Relaxed structures from a DFT study of B on C's site next to interstitial H in C (Fd-3m)

They can include metastable forms, forms that only their symmetry keeps from distorting, and reference structures, such as a clean host or a free molecule. Many lattices were held, and may come from another functional. Learned potentials proposed many of the starting structures, and made any amorphous part.

A supercell with the defect (1 B, 215 C and 1 H atoms), relaxed in r2SCAN:
217
Lattice="0 0 10.6793 0 -10.6793 0 10.6793 0 0" pbc="T T T"
C 0.443 -10.234 0.444
C 4.006 -10.234 0.446
C 7.566 -10.235 0.446
C 2.225 -8.452 0.444
C 5.786 -8.453 0.446
C 9.343 -8.454 0.442
C 0.444 -6.674 0.442
C 4.005 -6.672 0.447
C 7.565 -6.674 0.444
C 2.225 -4.896 0.446
C 5.785 -4.895 0.445
C 9.344 -4.895 0.444
C 0.444 -3.116 0.446
C 4.005 -3.117 0.447
C 7.565 -3.115 0.445
C 2.224 -1.336 0.446
C 5.786 -1.336 0.447
C 9.342 -1.335 0.447
C 3.115 -9.342 1.333
C 6.675 -9.343 1.335
C 10.231 -9.343 1.331
C 1.333 -7.561 1.331
C 4.896 -7.563 1.335
C 8.454 -7.564 1.334
C 3.115 -5.782 1.333
C 6.675 -5.784 1.335
C 10.234 -5.784 1.334
C 1.334 -4.005 1.335
C 4.895 -4.005 1.335
C 8.454 -4.005 1.335
C 3.115 -2.225 1.335
C 6.675 -2.225 1.335
C 10.233 -2.226 1.335
C 1.333 -0.445 1.333
C 4.895 -0.445 1.335
C 8.452 -0.445 1.333
C 2.222 -10.232 2.219
C 5.786 -10.234 2.224
C 9.338 -10.234 2.218
C 0.441 -8.45 2.217
C 4.005 -8.451 2.221
C 7.564 -8.454 2.224
C 2.224 -6.668 2.218
C 5.785 -6.674 2.225
C 9.343 -6.673 2.223
C 0.444 -4.894 2.224
C 4.005 -4.895 2.223
C 7.564 -4.895 2.224
C 2.225 -3.116 2.224
C 5.785 -3.115 2.224
C 9.344 -3.115 2.225
C 0.442 -1.335 2.221
C 4.005 -1.335 2.223
C 7.565 -1.335 2.223
C 1.328 -9.337 3.101
C 4.896 -9.342 3.112
C 8.452 -9.343 3.113
C 3.113 -7.551 3.101
C 6.674 -7.564 3.115
C 10.232 -7.562 3.112
C 1.334 -5.782 3.113
C 4.895 -5.783 3.114
C 8.454 -5.784 3.114
C 3.115 -4.008 3.112
C 6.675 -4.005 3.115
C 10.234 -4.004 3.115
C 1.333 -2.226 3.112
C 4.895 -2.226 3.113
C 8.453 -2.226 3.114
C 3.113 -0.443 3.109
C 6.678 -0.446 3.112
C 10.221 -0.443 3.101
C 0.419 -10.23 3.978
C 4.003 -10.23 3.997
C 7.564 -10.234 4.004
C 5.784 -8.454 4.005
C 9.34 -8.451 4.002
C 2.22 -8.428 3.978
C 0.442 -6.671 4.002
C 4.005 -6.671 4.001
C 7.564 -6.674 4.004
C 2.224 -4.894 4.004
C 5.786 -4.896 4.004
C 9.344 -4.894 4.004
C 0.445 -3.115 4.005
C 4.005 -3.122 3.998
C 7.566 -3.116 4.004
C 2.221 -1.333 3.997
C 5.792 -1.335 3.998
C 9.341 -1.335 4.001
C 3.101 -9.299 4.854
C 6.675 -9.344 4.895
C 10.226 -9.341 4.889
C 1.332 -7.556 4.889
C 4.894 -7.562 4.893
C 8.453 -7.563 4.894
C 3.115 -5.783 4.894
C 6.675 -5.785 4.894
C 10.233 -5.783 4.894
C 1.335 -4.005 4.895
C 4.897 -4.008 4.895
C 8.455 -4.005 4.894
C 3.123 -2.239 4.891
C 6.678 -2.227 4.895
C 10.232 -2.224 4.893
C 4.908 -0.453 4.891
C 1.29 -0.431 4.854
C 8.453 -0.445 4.894
C 2.144 -10.153 5.687
H 2.944 -0.274 5.683
C 5.787 -10.234 5.786
C 9.342 -10.234 5.783
C 7.565 -8.453 5.784
C 0.44 -8.45 5.782
C 4.001 -8.449 5.783
C 2.224 -6.672 5.784
C 5.786 -6.674 5.784
C 9.344 -6.674 5.784
C 0.444 -4.895 5.784
C 4.006 -4.896 5.785
C 7.569 -4.899 5.785
C 2.225 -3.117 5.786
C 5.798 -3.128 5.787
C 9.344 -3.116 5.784
C 4.056 -1.387 5.773
C 0.439 -1.332 5.783
C 7.566 -1.336 5.785
C 1.332 -9.341 6.682
C 4.902 -9.337 6.68
C 8.454 -9.344 6.674
C 3.115 -7.562 6.675
C 6.678 -7.561 6.675
C 10.233 -7.563 6.674
C 1.334 -5.784 6.674
C 4.896 -5.785 6.675
C 8.456 -5.786 6.675
C 3.116 -4.007 6.677
C 6.682 -4.012 6.675
C 10.231 -4.008 6.675
C 1.328 -2.232 6.68
C 4.918 -2.248 6.679
C 8.455 -2.226 6.675
C 6.677 -0.446 6.677
C 10.232 -0.445 6.674
B 3.197 -0.527 6.822
C 0.446 -10.242 7.568
C 4.043 -10.2 7.605
C 7.566 -10.234 7.565
C 2.232 -8.455 7.568
C 9.345 -8.455 7.564
C 5.791 -8.447 7.562
C 0.446 -6.675 7.564
C 4.006 -6.674 7.565
C 7.567 -6.674 7.564
C 2.225 -4.896 7.565
C 5.787 -4.898 7.566
C 9.344 -4.897 7.564
C 0.438 -3.121 7.562
C 4.007 -3.123 7.57
C 7.568 -3.118 7.566
C 2.191 -1.373 7.605
C 5.793 -1.337 7.57
C 9.344 -1.336 7.565
C 3.126 -9.335 8.47
C 6.677 -9.343 8.456
C 10.235 -9.345 8.454
C 1.336 -7.566 8.454
C 4.897 -7.562 8.456
C 8.456 -7.565 8.454
C 3.115 -5.785 8.455
C 6.676 -5.786 8.455
C 10.234 -5.786 8.454
C 1.334 -4.008 8.456
C 4.896 -4.009 8.458
C 8.455 -4.006 8.455
C 3.109 -2.243 8.474
C 6.679 -2.226 8.458
C 10.232 -2.227 8.456
C 1.325 -0.456 8.47
C 4.913 -0.439 8.474
C 8.455 -0.445 8.455
C 2.226 -10.236 9.348
C 9.344 -10.235 9.345
C 0.446 -8.456 9.344
C 7.566 -8.454 9.344
C 2.226 -6.675 9.345
C 5.786 -6.674 9.345
C 9.345 -6.675 9.343
C 0.444 -4.896 9.344
C 4.006 -4.897 9.347
C 7.565 -4.895 9.345
C 5.786 -3.116 9.346
C 9.344 -3.116 9.345
C 7.567 -1.336 9.347
C 5.796 -10.235 9.356
C 4.006 -8.446 9.354
C 2.226 -3.126 9.356
C 0.437 -1.336 9.354
C 4.007 -1.337 9.351
C 1.335 -9.345 10.235
C 4.898 -9.342 10.239
C 8.455 -9.344 10.234
C 3.117 -7.56 10.239
C 6.675 -7.564 10.234
C 10.234 -7.564 10.233
C 1.334 -5.785 10.234
C 4.896 -5.785 10.236
C 8.455 -5.785 10.234
C 3.114 -4.01 10.24
C 6.675 -4.005 10.235
C 10.234 -4.006 10.234
C 1.333 -2.228 10.239
C 4.896 -2.226 10.238
C 8.455 -2.226 10.236
C 3.115 -0.446 10.237
C 6.68 -0.444 10.24
C 10.23 -0.447 10.239
